Relaxed surfaces of BaAu (Pnma)

Miller indices refer to the conventional cell with roughly a = 8.3 Å, b = 4.9 Å, c = 6.4 Å. A slab's termination, or an adsorbate's site, needn't be the most stable one. Unless it was free, the lattice is the bulk crystal's, which may come from another functional.

A (102) slab (12 Au and 12 Ba atoms), relaxed in RPBE:
24
Lattice="5.1124 0 0 0 18.3315 0 0 0 23.4749" pbc="T T F"
Au 1.278 16.162 8.228
Ba 1.278 5.514 8.387
Au 1.278 11.616 8.434
Ba 1.278 1.193 8.455
Ba 3.834 14.024 8.559
Ba 3.834 9.388 9.1
Au 3.834 3.49 9.172
Au 3.834 17.432 9.429
Au 1.278 7.982 10.873
Au 1.278 3.516 11.15
Ba 1.278 16.144 11.488
Ba 1.278 11.716 11.715
Ba 3.834 5.821 11.76
Ba 3.834 1.393 11.987
Au 3.834 14.022 12.325
Au 3.834 9.555 12.602
Au 1.278 0.105 14.046
Au 1.278 14.047 14.303
Ba 1.278 8.15 14.375
Ba 1.278 3.513 14.916
Au 3.834 5.921 15.041
Ba 3.834 16.345 15.02
Ba 3.834 12.024 15.088
Au 3.834 1.376 15.247

A (102) slab with H added as an adsorbate (24 Au, 24 Ba and 1 H atoms), relaxed in RPBE with the first 24 atoms held:
49
Lattice="10.2248 0 0 0 18.3315 0 0 0 23.4749" pbc="T T F"
Au 1.278 16.162 6.978
Au 6.391 16.162 6.978
Ba 1.278 5.514 7.137
Ba 6.391 5.514 7.137
Ba 1.278 1.193 7.205
Ba 6.391 1.193 7.205
Au 1.278 11.616 7.184
Au 6.391 11.616 7.184
Ba 3.834 14.024 7.309
Ba 8.947 14.024 7.309
Au 3.834 3.49 7.922
Au 8.947 3.49 7.922
Ba 3.834 9.388 7.85
Ba 8.947 9.388 7.85
Au 3.834 17.432 8.179
Au 8.947 17.432 8.179
Au 1.278 7.982 9.623
Au 6.391 7.982 9.623
Au 1.278 3.516 9.9
Au 6.391 3.516 9.9
Ba 1.278 16.144 10.238
Ba 6.391 16.144 10.238
Ba 1.278 11.716 10.465
Ba 6.391 11.716 10.465
Ba 3.838 5.824 10.515
Ba 8.943 5.824 10.515
Ba 3.835 1.393 10.745
Ba 8.946 1.393 10.745
Au 3.83 14.015 11.093
Au 8.951 14.015 11.093
Au 3.865 9.513 11.286
Au 8.916 9.513 11.286
Au 1.278 0.095 12.802
Au 6.391 0.105 12.797
Au 1.278 14.148 13.028
Ba 1.278 8.247 13.144
Ba 6.391 8.154 13.108
Au 6.391 14.003 13.063
Ba 1.278 3.521 13.669
Ba 6.391 3.523 13.678
Au 3.816 5.95 13.808
Au 8.965 5.95 13.808
Ba 3.681 11.952 13.845
Ba 9.1 11.952 13.845
Ba 3.855 16.345 13.784
Ba 8.926 16.345 13.784
Au 3.835 1.383 14.003
Au 8.946 1.383 14.003
H 1.278 10.703 14.055

A (102) slab with H added as an adsorbate (24 Au, 24 Ba and 1 H atoms), relaxed in RPBE with the first 24 atoms held:
49
Lattice="10.2248 0 0 0 18.3315 0 0 0 23.4749" pbc="T T F"
Au 1.278 16.162 6.978
Au 6.391 16.162 6.978
Ba 1.278 5.514 7.137
Ba 6.391 5.514 7.137
Ba 1.278 1.193 7.205
Ba 6.391 1.193 7.205
Au 1.278 11.616 7.184
Au 6.391 11.616 7.184
Ba 3.834 14.024 7.309
Ba 8.947 14.024 7.309
Au 3.834 3.49 7.922
Au 8.947 3.49 7.922
Ba 3.834 9.388 7.85
Ba 8.947 9.388 7.85
Au 3.834 17.432 8.179
Au 8.947 17.432 8.179
Au 1.278 7.982 9.623
Au 6.391 7.982 9.623
Au 1.278 3.516 9.9
Au 6.391 3.516 9.9
Ba 1.278 16.144 10.238
Ba 6.391 16.144 10.238
Ba 1.278 11.716 10.465
Ba 6.391 11.716 10.465
Ba 3.834 5.825 10.519
Ba 8.947 5.82 10.518
Ba 3.834 1.398 10.742
Ba 8.947 1.395 10.745
Au 8.946 14.014 11.008
Au 3.834 14.023 11.095
Au 3.834 9.475 11.277
Au 8.947 9.559 11.352
Au 1.273 0.104 12.814
Au 6.396 0.104 12.814
Au 1.195 14.042 12.925
Au 6.474 14.042 12.925
Ba 1.29 8.164 13.135
Ba 6.378 8.164 13.135
Ba 1.284 3.526 13.672
Ba 6.385 3.526 13.672
Au 3.834 5.924 13.796
Au 8.947 5.94 13.793
Ba 8.947 11.993 13.828
Ba 8.946 16.364 13.768
Au 3.834 1.371 13.994
Au 8.947 1.394 14.021
Ba 3.834 16.272 13.953
Ba 3.835 12.294 14.127
H 3.831 14.347 15.569
